Relaxed surfaces of LaSr7V4O16 (P4mm)

Miller indices refer to the conventional cell with roughly a = 5.4 Å, c = 12.7 Å. A slab's termination, or an adsorbate's site, needn't be the most stable one. Unless it was free, the lattice is the bulk crystal's, which may come from another functional.

A (001) slab (4 La, 64 O, 28 Sr and 16 V atoms, net moment 1 μB), relaxed in r2SCAN with the first 32 atoms held:
112
Lattice="7.6063 0 0 0 15.2321 0 0 0 26.0552" pbc="T T F"
La 0 0.007 11.708
Sr 3.803 0.003 11.722
Sr 0 3.805 11.722
La 3.803 3.801 11.708
La 0 7.623 11.708
Sr 3.803 7.619 11.722
Sr 0 11.421 11.722
La 3.803 11.417 11.708
O 1.901 1.904 11.891
O 5.705 1.904 11.891
O 1.902 5.712 11.905
O 5.705 5.712 11.905
O 1.901 9.52 11.891
O 5.705 9.52 11.891
O 1.902 13.328 11.905
O 5.705 13.328 11.905
O 0 0.005 14.033
O 3.803 3.803 14.033
O 0 7.621 14.033
O 3.803 11.419 14.033
O 3.803 0.003 14.19
O 0 3.805 14.19
O 3.803 7.62 14.19
O 0 11.421 14.19
Sr 1.902 1.904 14.381
Sr 5.705 1.904 14.381
Sr 1.901 5.712 14.38
Sr 5.705 5.712 14.38
Sr 1.902 9.52 14.381
Sr 5.705 9.52 14.381
Sr 1.901 13.328 14.38
Sr 5.705 13.328 14.38
O 1.901 1.904 7.85
O 5.705 1.904 7.85
O 1.902 5.712 7.824
O 5.705 5.712 7.824
O 1.901 9.52 7.85
O 5.705 9.52 7.85
O 1.902 13.328 7.824
O 5.705 13.328 7.824
Sr 0 3.831 8.01
Sr 3.803 3.83 7.978
Sr 0 7.593 7.978
Sr 3.803 7.593 8.009
Sr 0 11.447 8.01
Sr 3.803 11.446 7.978
Sr 0 15.209 7.978
Sr 3.803 15.209 8.009
O 0 1.886 9.843
V 1.902 1.904 9.779
O 3.803 1.921 9.843
V 5.705 1.904 9.779
V 1.902 5.712 9.819
V 5.705 5.712 9.819
O 0 9.502 9.843
V 1.902 9.52 9.779
O 3.803 9.537 9.843
V 5.705 9.52 9.779
V 1.902 13.328 9.819
V 5.705 13.328 9.819
O 1.889 0.015 9.854
O 5.717 0.015 9.854
O 1.914 3.793 9.854
O 5.692 3.793 9.854
O 0 5.728 9.86
O 3.803 5.696 9.86
O 1.889 7.631 9.854
O 5.717 7.631 9.854
O 1.914 11.409 9.854
O 5.692 11.409 9.854
O 0 13.344 9.86
O 3.803 13.312 9.86
O 1.855 -0.001 16.207
V 3.803 -0.001 16.222
O 5.751 -0.001 16.207
O 0 1.935 16.228
O 3.803 1.87 16.229
V 0 3.807 16.222
O 1.948 3.807 16.208
O 5.659 3.807 16.208
O 0 5.678 16.225
O 3.803 5.744 16.225
O 1.855 7.615 16.207
V 3.803 7.615 16.222
O 5.751 7.615 16.207
O 3.803 9.486 16.229
O 0 9.552 16.228
V 0 11.423 16.222
O 1.948 11.423 16.208
O 5.659 11.423 16.208
O 0 13.294 16.225
O 3.803 13.36 16.225
V 0 -0.001 16.293
V 3.803 3.806 16.293
V 0 7.615 16.293
V 3.803 11.422 16.293
Sr 1.901 1.902 18.055
Sr 5.705 1.902 18.055
Sr 1.902 5.711 18.054
Sr 5.705 5.711 18.054
Sr 1.901 9.519 18.055
Sr 5.705 9.519 18.055
Sr 1.902 13.327 18.054
Sr 5.705 13.327 18.054
O 0 3.807 18.211
O 3.803 3.808 18.214
O 0 7.614 18.214
O 3.803 7.613 18.211
O 0 11.423 18.211
O 3.803 11.424 18.214
O 0 15.23 18.214
O 3.803 15.229 18.211

A (001) slab (4 La, 64 O, 28 Sr and 16 V atoms, net moment 3.2 μB), relaxed in r2SCAN with the first 32 atoms held:
112
Lattice="7.6063 0 0 0 15.2321 0 0 0 26.24" pbc="T T F"
Sr 1.902 1.904 11.853
Sr 5.705 1.904 11.853
Sr 1.902 5.712 11.852
Sr 5.705 5.712 11.852
Sr 1.902 9.52 11.853
Sr 5.705 9.52 11.853
Sr 1.902 13.328 11.852
Sr 5.705 13.328 11.852
O 0 3.813 12.022
O 3.803 3.813 12.009
O 0 7.612 12.009
O 3.803 7.611 12.022
O 0 11.429 12.022
O 3.803 11.429 12.009
O 0 15.228 12.009
O 3.803 15.227 12.022
O 1.902 1.904 14.335
O 5.705 1.904 14.335
O 1.902 9.52 14.335
O 5.705 9.52 14.335
O 1.902 5.712 14.359
O 5.705 5.712 14.359
O 1.902 13.328 14.359
O 5.705 13.328 14.359
Sr 0 0.013 14.477
Sr 3.803 0.013 14.483
Sr 0 3.795 14.483
Sr 3.803 3.796 14.477
Sr 0 7.629 14.477
Sr 3.803 7.629 14.483
Sr 0 11.411 14.483
Sr 3.803 11.412 14.477
O 0 0.001 8.018
O 3.803 0.001 8.018
O 0 3.807 8.018
O 3.803 3.807 8.019
O 0 7.617 8.018
O 3.803 7.617 8.018
O 0 11.423 8.018
O 3.803 11.423 8.019
Sr 1.901 1.903 8.17
Sr 5.705 1.903 8.17
Sr 1.901 5.712 8.169
Sr 5.705 5.712 8.169
Sr 1.901 9.52 8.17
Sr 5.705 9.52 8.17
Sr 1.901 13.328 8.169
Sr 5.705 13.328 8.169
V 0 0 9.977
O 1.929 -0.001 9.991
V 3.803 0 9.976
O 5.677 -0.001 9.991
O 0 1.876 9.991
O 3.803 1.932 9.992
V 0 3.808 9.977
O 1.874 3.809 9.991
V 3.803 3.808 9.976
O 5.732 3.809 9.991
O 0 5.74 9.988
O 3.803 5.684 9.988
V 0 7.616 9.977
O 1.929 7.615 9.991
V 3.803 7.616 9.976
O 5.677 7.615 9.991
O 0 9.492 9.991
O 3.803 9.548 9.992
V 0 11.424 9.977
O 1.874 11.425 9.991
V 3.803 11.424 9.976
O 5.732 11.425 9.991
O 3.803 13.301 9.988
O 0 13.356 9.988
V 1.912 1.907 16.349
V 5.694 1.907 16.349
V 1.895 5.719 16.321
V 5.711 5.719 16.321
V 1.912 9.523 16.349
V 5.694 9.523 16.349
V 1.895 13.335 16.321
V 5.711 13.335 16.321
O 0 1.877 16.364
O 1.907 3.82 16.413
O 5.699 3.82 16.413
O 3.803 5.683 16.356
O 1.899 7.602 16.414
O 5.707 7.602 16.414
O 0 9.493 16.364
O 1.907 11.436 16.413
O 5.699 11.436 16.413
O 3.803 13.299 16.356
O 1.899 15.218 16.414
O 5.707 15.218 16.414
O 3.803 1.946 16.469
O 0 5.765 16.47
O 3.803 9.562 16.469
O 0 13.381 16.47
La 3.803 3.99 18.15
La 3.803 11.606 18.15
Sr 3.803 0.015 18.213
La 0 0.16 18.154
Sr 0 3.828 18.205
Sr 3.803 7.631 18.213
La 0 7.776 18.154
Sr 0 11.444 18.205
O 2.05 5.618 18.444
O 5.557 5.618 18.444
O 2.05 13.234 18.444
O 5.557 13.234 18.444
O 1.751 1.799 18.453
O 5.855 1.799 18.453
O 1.751 9.415 18.453
O 5.855 9.415 18.453
